Relaxed structures: amorphous Si55Y36Mg9 oxide

A learned potential made each cell by melting and quenching, and DFT then relaxed it at 0 K.

A cell of the glass, with its volume free (Mg3O64Si20Y14), relaxed in r2SCAN+rVV10:
101
Lattice="10.9333 0 0 0 10.9333 0 0 0 10.9333" pbc="T T T"
O 0.094 0.739 0.092
O 7.881 1.54 0.218
Si 0.814 8.378 0.327
O 2.08 9.405 0.352
O 4.85 4.634 0.496
Y 5.1 6.78 0.487
O 7.754 9.005 0.542
O 5.13 1.752 0.691
Y 3.25 2.898 0.947
O 9.915 5.452 1
Si 8.309 5.573 1.035
O 2.109 4.786 1.116
O 10.569 9.181 1.05
Y 9.224 10.805 1.113
O 1.104 7.128 1.363
Si 7.891 2.518 1.519
O 7.705 4.125 1.561
Mg 1.254 10.777 1.689
O 2.213 1.471 2.067
Si 2.118 6.078 2.09
Si 7.509 8.321 2.053
O 9.353 2.159 2.18
O 8.207 6.812 2.243
O 5.909 8.099 2.162
Si 5.374 1.452 2.252
O 3.606 6.727 2.302
O 6.918 1.81 2.654
O 4.803 0.064 2.883
O 4.504 2.724 2.948
Mg 10.351 6.451 2.885
O 10.616 0.176 3.037
O 8.181 9.434 2.969
O 1.428 5.751 3.494
Y 4.178 8.676 3.494
Si 9.929 1.543 3.584
O 2.171 10.122 3.741
Y 3.142 1.252 3.996
O 10.821 2.704 4.281
Y 4.334 4.71 4.337
O 10.548 7.872 4.254
O 9.786 5.268 4.548
O 8.826 1.015 4.63
Y 9.526 9.663 4.712
O 4.866 6.872 4.828
O 2.748 3.151 4.91
O 6.25 4.122 5.076
Si 10.271 3.89 5.261
Si 1.969 9.774 5.339
O 2.435 8.252 5.358
O 5.251 0.971 5.529
Y 0.959 6.656 5.533
Y 7.137 2.076 5.631
O 4.998 9.199 5.641
Y 7.66 5.626 5.704
O 3.055 10.825 6.022
O 3.014 5.279 6.116
O 0.561 10.308 6.09
O 8.999 3.454 6.152
O 0.635 4.262 6.217
Si 2.245 3.875 6.257
Si 5.059 7.632 6.273
Si 4.692 10.671 6.381
O 8.318 9.584 6.519
O 6.524 7.29 6.791
O 10.842 7.432 7.216
O 2.554 2.815 7.438
O 3.974 7.438 7.517
O 7.279 1.853 7.737
O 7.629 5.196 7.675
Si 0.601 10.469 7.812
O 5.064 10.525 7.911
Si 8.644 9.439 8.053
O 1.832 9.608 8.26
O 0.615 1.105 8.358
O 10.102 10.035 8.408
Y 8.537 3.52 8.468
Si 10.232 7.116 8.641
Mg 7.014 6.665 8.716
O 8.738 7.887 8.678
O 2.273 5.448 8.804
Si 3.544 6.414 8.758
Si 2.93 2.314 8.901
O 9.987 5.553 8.929
O 5.038 5.612 9.033
O 7.63 10.153 9.16
O 3.378 0.873 9.342
O 4.224 3.16 9.41
Y 6.04 1.257 9.498
Y 3.581 9.603 9.489
O 5.99 8.03 9.685
Si 0.324 1.773 9.843
O 10.261 3.028 9.8
O 6.701 3.514 9.755
Si 5.321 4.253 9.931
O 0.285 7.576 9.914
O 1.746 2.723 10.021
O 3.445 7.371 10.084
Si 6.696 9.332 10.241
Y 0.597 4.957 10.308
O 5.52 10.308 10.675
O 7.323 6.106 10.819

A cell of the glass, with its volume free (Mg4O62Si20Y12), relaxed in r2SCAN+rVV10:
98
Lattice="10.8274 0 0 0 10.8274 0 0 0 10.8274" pbc="T T T"
O 5.388 7.681 0.075
O 6.403 10.263 0.11
Y 0.68 7.434 0.234
Si 9.25 2.307 0.327
O 8.121 7.644 0.479
O 2.625 8.652 0.55
Y 4.804 2.708 0.66
O 3.612 0.322 0.804
O 10.692 3.04 0.835
O 10.145 5.714 0.825
Y 7.675 5.41 0.957
O 10.24 9.028 1.439
O 1.169 0.7 1.627
O 8.721 1.516 1.609
O 6.345 3.858 1.62
Si 10.422 4.41 1.699
Si 8.767 8.439 1.692
Si 6.444 10.435 1.717
Y 4.176 7.217 1.789
O 1.929 6.642 1.889
Si 2.701 1.007 1.999
O 3.147 2.517 2.088
O 6.06 1.09 2.165
O 7.869 9.753 2.191
O 5.207 9.464 2.29
O 9.044 4.188 2.577
Y 10.194 0.124 2.846
O 6.246 6.679 2.781
O 0.738 4.519 2.902
O 8.757 7.359 2.945
Y 7.162 2.678 3.235
O 3.479 5.242 3.206
Si 1.875 5.711 3.175
O 3.211 0.262 3.386
Si 4.253 9.818 3.585
O 3.446 8.451 3.741
Si 7.386 7.125 3.806
O 5.077 3.232 4.312
Mg 10.093 3.952 4.321
O 8.568 0.55 4.42
O 10.712 9.547 4.418
O 10.689 2.016 4.478
O 1.464 6.422 4.545
Si 4.153 4.54 4.558
O 7.28 8.561 4.63
O 5.303 10.385 4.696
O 7.721 6.041 4.967
O 8.425 3.067 5.099
Y 1.694 8.672 5.249
Si 9.307 1.704 5.315
Y 3.438 1.772 5.281
O 4.913 5.764 5.32
O 2.842 3.981 5.385
Mg 8.998 9.698 5.402
Si 6.245 9.402 5.608
O 10.067 5.184 5.867
O 2.832 10.423 5.98
O 5.255 8.329 6.25
Si 8.64 5.782 6.26
Si 4.634 6.851 6.507
O 7.225 10.209 6.537
Y 1.462 5.558 6.612
O 3.082 7.065 6.735
O 9.414 1.37 6.902
O 4.935 1.566 6.902
O 0.618 7.578 6.947
O 8.817 7.113 7.216
O 9.737 9.54 7.238
O 2.228 1.844 7.308
O 7.777 4.799 7.285
Si 10.138 8.062 7.691
O 0.358 3.703 7.786
O 5.521 6.336 7.763
Y 3.446 0.124 7.926
Si 5.643 2.187 8.239
Si 1.792 3.085 8.174
Y 9.081 3.091 8.229
O 2.843 4.387 8.156
Si 6.472 5.177 8.304
O 7.203 1.765 8.393
O 5.657 3.811 8.366
Y 8.263 10.692 8.384
O 6.926 8.886 8.937
O 10.071 7.914 9.292
O 4.713 1.656 9.448
Mg 8.128 7.416 9.396
O 7.219 5.71 9.61
O 4.317 9.606 9.552
O 1.977 10.709 9.666
O 1.922 3.003 9.84
Si 2.653 4.659 9.831
O 9.806 1.367 9.892
O 1.638 5.869 9.88
Si 5.792 8.98 10.084
O 8.435 3.494 10.434
Mg 0.926 1.381 10.563
Si 3.066 9.97 10.62
O 3.911 4.628 10.788

A cell of the glass, with its volume free (Mg3O64Si20Y14), relaxed in r2SCAN+rVV10:
101
Lattice="11.0737 0 0 0 11.0737 0 0 0 11.0737" pbc="T T T"
O 4.285 1.049 0.131
O 3.867 7.114 0.189
O 7.929 5.011 0.268
O 7.008 10.78 0.524
O 6.447 2.79 0.559
O 0.345 1.09 0.706
Si 10.18 2.137 0.72
O 10.478 3.726 0.804
O 0.36 8.607 0.92
Si 6.689 4.298 1.048
O 5.357 5.235 1.01
Si 7.478 9.365 1.222
Si 4.092 6.167 1.518
O 3.68 10.133 1.536
O 9.074 9.661 1.6
Si 4.099 0.672 1.687
Mg 7.051 1.226 1.779
O 9.023 1.787 1.831
O 2.753 5.296 1.908
Si 10.209 8.604 2.032
Y 1.384 10.873 2.229
O 2.864 1.403 2.433
O 9.556 7.207 2.429
O 6.713 8.841 2.521
O 7.255 4.253 2.6
Y 9.566 4.934 2.571
O 5.336 0.894 2.727
O 4.343 7.097 2.793
O 0.485 4.63 3.252
Si 2.057 4.881 3.326
O 11.035 9.354 3.25
Si 9.338 1.441 3.435
O 10.884 0.912 3.5
O 4.794 4.24 3.641
Y 4.697 9.06 3.597
O 8.027 0.566 3.728
O 2.518 3.515 4.034
Si 6.345 4.519 3.979
O 9.498 2.909 4.122
O 2.697 10.215 4.07
Y 4.222 2.186 4.353
O 6.324 6.088 4.361
Y 8.009 7.452 4.391
O 8.976 5.517 4.488
O 2.365 5.975 4.53
Y 0.661 2.683 4.666
Mg 4.389 6.053 4.674
Si 10.898 9.225 4.923
O 6.731 3.457 5.093
O 0.767 7.912 5.055
O 6.335 8.801 5.174
O 9.321 9.18 5.221
O 2.288 1.356 5.447
O 3.645 7.913 5.369
Si 2.163 7.269 5.537
Si 2.222 10.817 5.501
O 0.641 10.384 5.734
Y 7.348 10.75 5.654
O 5.164 0.715 5.878
Y 8.629 3.986 5.976
O 8.209 1.591 6.345
O 11.034 3.693 6.458
O 4.535 5.733 6.679
O 7.857 6.513 6.667
O 3.149 10.297 6.736
O 1.851 6.938 7.104
Y 5.757 7.735 7.148
O 2.474 4.074 7.25
Si 4.602 10.961 7.183
O 10.351 7.436 7.403
O 5.834 9.952 7.512
Si 0.945 3.896 7.732
Si 3.879 4.771 7.805
Si 8.778 7.186 7.818
Si 8.424 1.672 7.939
Si 0.61 6.864 8.129
O 7.963 8.558 8.117
O 9.533 0.497 8.205
O 8.647 3.279 8.196
O 4.848 3.616 8.338
O 0.386 5.278 8.519
O 4.235 0.535 8.642
O 7.159 1.101 8.815
O 0.652 2.799 8.868
O 4.037 8.324 8.96
O 3.364 5.667 9.104
O 8.882 6.236 9.141
O 5.811 6.578 9.293
Y 0.181 0.763 9.474
O 0.859 7.645 9.532
Y 8.103 10.194 9.525
Y 5.444 2.144 9.67
Si 4.268 6.885 9.678
Y 9.693 4.249 9.819
O 10.24 9.736 9.912
O 9.504 1.937 10.348
Mg 7.398 6.634 10.341
O 1.659 10.105 10.271
Y 3.827 10.06 10.259
Si 0.482 8.965 10.387
O 7.516 8.412 10.988

A cell of the glass, with its volume free (Mg3O61Si20Y12), relaxed in r2SCAN+rVV10:
96
Lattice="10.8414 0 0 0 10.8414 0 0 0 10.8414" pbc="T T T"
O 2.446 1.09 0.191
O 1.078 7.341 0.154
Y 4.862 0.517 0.265
Y 9.215 6.267 0.532
O 6.89 0.689 0.804
Si 8.333 1.387 0.894
O 5.253 3.027 0.929
O 9.242 0.039 0.955
Si 1.362 2.104 1
O 1.998 3.528 1.272
O 4.186 8.081 1.268
O 7.554 7.645 1.625
Si 1.003 7.748 1.772
Mg 5.668 7.004 1.994
O 1.441 9.297 2.005
O 10.279 7.627 2.142
O 8.653 2.315 2.213
O 4.25 0.136 2.339
O 0.849 1.338 2.324
O 8.561 5.053 2.264
O 4.703 5.188 2.318
Si 5.203 3.68 2.437
O 2.039 6.908 2.645
Y 10.499 10.359 2.636
Y 2.391 4.813 2.946
Si 8.197 3.679 2.983
O 4.102 2.738 3.225
O 6.59 3.457 3.262
Y 3.3 8.931 3.269
Si 4.118 1.122 3.613
Y 8.662 7.182 3.725
O 5.24 7.935 3.703
O 0.584 3.715 3.885
O 2.718 0.742 4.324
Mg 1.05 1.892 4.266
O 9.493 9.143 4.345
O 5.422 0.829 4.55
O 8.824 3.827 4.516
O 6.755 5.897 4.53
O 10.48 6.076 4.471
O 10.661 0.456 4.725
Si 10.362 4.505 4.786
O 3.006 4.987 4.91
Si 5.827 7.175 4.979
O 2.251 8.79 5.209
Si 9.872 10.153 5.585
O 7.01 8.083 5.67
O 4.665 6.783 6.001
Y 6.721 4.198 6.093
Si 5.517 0.896 6.182
Si 3.638 5.541 6.253
Y 0.692 7.401 6.259
Y 2.031 10.718 6.308
O 1.225 2.123 6.402
O 10.529 4.295 6.384
O 8.574 10.668 6.395
O 9.253 7.088 6.504
O 0.094 9.554 6.645
O 4.005 1.075 6.68
O 6.513 2.086 6.655
O 4.547 4.311 6.897
O 6.054 10.365 6.857
Si 7.809 7.475 6.998
O 2.437 6.138 7.158
Si 0.39 3.172 7.33
O 6.845 6.199 7.466
Si 7.516 10.233 7.552
Y 3.301 2.657 7.994
O 7.724 8.693 8.081
O 7.6 3.987 8.155
O 10.064 2.604 8.342
O 1.478 3.859 8.303
O 2.225 0.617 8.482
O 0.754 7.546 8.528
Mg 7.252 2.117 8.657
O 7.652 0.22 8.915
Si 7.134 5.353 8.894
Y 2.172 5.829 9.31
O 5.275 2.229 9.407
O 3.833 7.193 9.618
O 7.955 6.407 9.711
O 3.534 4.074 9.82
Si 0.293 8.337 9.832
Si 9.994 3.049 9.928
Si 2.07 10.77 9.901
O 6.002 4.849 9.964
O 0.734 9.889 10.01
Si 4.998 3.628 10.248
O 3.311 9.776 10.234
O 10.177 4.589 10.292
O 9.624 8.281 10.305
O 8.506 2.409 10.425
O 5.65 9.267 10.356
Si 4.251 8.418 10.53
O 0.178 2.101 10.734
Y 7.777 9.336 10.707

A cell of the glass, with its volume free (Mg3O64Si20Y14), relaxed in r2SCAN+rVV10:
101
Lattice="10.9433 0 0 0 10.9433 0 0 0 10.9433" pbc="T T T"
Si 0.762 7.704 0.001
O 9.319 4.099 0.08
O 1.397 4.278 0.135
Si 9.377 2.529 0.307
O 8.438 8.681 0.461
O 1.054 9.165 0.599
O 10.768 1.765 0.698
Mg 6.493 1.957 0.947
O 10.828 6.683 0.884
Y 5.337 5.164 1.04
O 7.09 6.334 1.147
O 5.71 0.004 1.312
O 8.367 1.966 1.439
O 2.286 2.464 1.576
O 2.637 0.003 1.685
Si 1.681 3.962 1.709
Y 3.09 8.796 1.667
O 3.044 4.827 2.045
Si 8.628 9.118 2.026
O 5.613 3.177 2.276
O 4.426 6.933 2.263
O 9.523 10.389 2.513
Si 2.538 1.274 2.629
O 0.457 4.195 2.688
O 1.937 7.137 2.849
O 7.164 9.384 2.765
Si 5.957 10.448 2.811
O 9.235 7.891 2.855
Y 10.108 1.595 3.011
Si 3.211 6.17 3.004
Y 10.752 6.379 3.134
O 4.639 9.738 3.541
O 6.318 0.929 3.612
O 3.828 1.734 3.577
Si 5.367 2.338 3.613
O 1.398 1.193 3.772
O 8.583 2.806 4.167
O 3.506 5.552 4.453
Y 9.599 9.259 4.627
O 0.138 7.769 4.78
O 9.855 0.571 5.031
O 5.738 2.932 5.057
O 8.979 5.42 5.059
Si 4.25 9.599 5.227
Si 9.139 3.795 5.341
O 7.88 7.686 5.255
O 10.683 3.513 5.545
O 2.786 9.026 5.495
O 7.548 10.204 5.516
Y 7.492 1.433 5.623
Y 2.739 1.436 5.674
O 4.468 0.14 5.812
O 5.397 8.519 5.764
Si 3.202 5.152 6.006
Si 6.971 8.823 6.034
O 2.914 3.536 6.179
Si 8.506 6.493 6.237
Si 10.498 0.433 6.533
Mg 6.053 4.284 6.492
O 1.798 5.822 6.473
O 8.112 3.413 6.581
Y 1.139 7.939 6.625
O 0.88 1.285 6.789
O 4.55 5.582 6.804
O 10.545 9.752 6.776
O 7.298 5.823 7.145
O 9.705 7.144 7.081
Y 0.826 3.776 7.343
O 9.211 1.013 7.423
O 7.278 8.495 7.566
Y 5.523 7.23 8.097
O 5.897 3.321 8.16
O 4.775 9.452 8.302
O 10.223 4.566 8.519
O 3.038 7.628 8.5
Y 9.252 8.576 8.736
O 2.086 10.155 8.714
Y 8.16 4.264 8.9
Si 9.035 0.605 9.018
O 2.345 5.042 8.973
Si 3.343 9.25 9.016
O 7.828 10.523 9.142
O 1.713 2.416 9.191
O 0.212 7.604 9.422
O 10.324 10.716 9.493
Si 5.418 2.956 9.636
Si 3.049 6.391 9.61
O 8.795 2.036 9.741
O 8.55 6.549 9.81
Si 2.376 3.661 9.915
O 4.581 6.08 9.951
O 5.596 1.422 10.067
O 6.427 7.995 10.059
Y 5.903 10.177 10.113
O 3.947 3.443 10.276
Mg 10.369 5.526 10.265
Y 1.241 0.31 10.513
O 6.475 3.755 10.613
O 3.769 9.335 10.594
O 2.298 6.999 10.917
Si 7.591 7.273 10.926

A cell of the glass, with its volume free (Mg4O62Si20Y12), relaxed in r2SCAN+rVV10:
98
Lattice="10.8049 0 0 0 10.8049 0 0 0 10.8049" pbc="T T T"
O 5.824 3.672 0.073
Si 9.678 6.672 0.084
Y 10.37 3.297 0.211
O 5.445 6.869 0.347
O 8.417 7.601 0.28
O 3.728 9.037 0.297
O 3.449 1.507 0.494
Y 3.325 3.87 0.598
Y 7.831 9.541 0.816
O 10.763 1.117 0.857
O 6.498 1.213 1.25
O 1.383 4.655 1.349
O 1.983 7.269 1.303
O 10.313 6.493 1.582
O 7.012 5.653 1.841
Si 2.966 0.862 1.904
Si 5.499 6.209 1.888
Si 1.072 6.097 1.96
O 1.986 10.373 1.979
O 4.351 5.098 2.193
O 9.781 3.939 2.319
Y 3.24 8.657 2.529
O 9.499 9.561 2.511
O 4.347 0.258 2.619
Si 5.989 0.468 2.638
Mg 8.754 5.697 2.697
O 6.643 9.81 2.668
O 2.201 1.967 2.805
O 5.13 7.481 2.845
Y 0.085 0.427 2.94
O 9.244 1.685 3.557
O 1.061 6.373 3.567
Si 9.535 3.225 3.744
O 8.65 7.343 3.777
O 6.386 1.412 3.879
Si 9.409 8.755 3.915
Mg 4.255 4.889 4.208
O 8.547 4.46 4.349
O 2.32 4.281 4.385
O 6.104 5.518 4.528
Y 6.534 7.991 4.457
O 0.091 8.92 4.565
O 2.718 9.005 4.625
O 4.472 2.968 4.761
O 10.705 3.231 4.93
Si 1.795 5.713 4.867
O 1.21 0.384 5.026
Y 2.395 2.269 4.974
O 8.412 9.511 5.019
Si 5.8 2.179 5.165
O 3.201 6.438 5.196
O 5.39 9.636 5.231
Si 7.233 4.685 5.29
Si 1.399 9.594 5.321
O 6.908 3.184 5.778
O 0.638 5.482 6.036
O 5.497 1.205 6.4
Si 0.077 3.964 6.389
O 7.528 5.555 6.629
O 5.914 7.573 6.613
Si 5.679 10.408 6.596
Y 3.65 8.079 6.713
Si 8.679 9.574 6.662
O 1.588 9.285 6.903
O 1.217 2.944 7.004
O 8.992 8.095 7.147
O 9.713 10.714 7.139
O 7.237 10.262 7.206
O 9.694 4.106 7.423
Si 6.324 6.326 7.535
O 4.541 10.04 7.656
O 4.982 5.466 7.764
Mg 0.836 0.021 7.902
O 2.452 6.465 7.886
O 3.301 3.757 8.124
Y 9.311 6.201 8.061
O 2.531 1.201 8.362
Si 2.06 2.746 8.455
Si 3.498 5.358 8.466
Y 8.383 1.162 8.567
O 7.183 6.399 8.887
O 4.213 7.881 8.984
O 10.556 1.43 9.111
O 6.187 1.375 9.471
Y 4.299 0.218 9.591
O 10.742 7.048 9.729
O 0.922 9.963 9.809
O 1.482 3.3 9.852
Y 2.051 7.749 9.881
O 3.34 5.541 10.064
O 9.071 10.521 10.152
Si 10.627 0.258 10.282
O 6.08 9.402 10.267
O 8.238 2.535 10.43
O 9.134 5.199 10.382
Si 4.979 8.233 10.353
Mg 7.038 5.404 10.61
Si 6.651 2.291 10.768
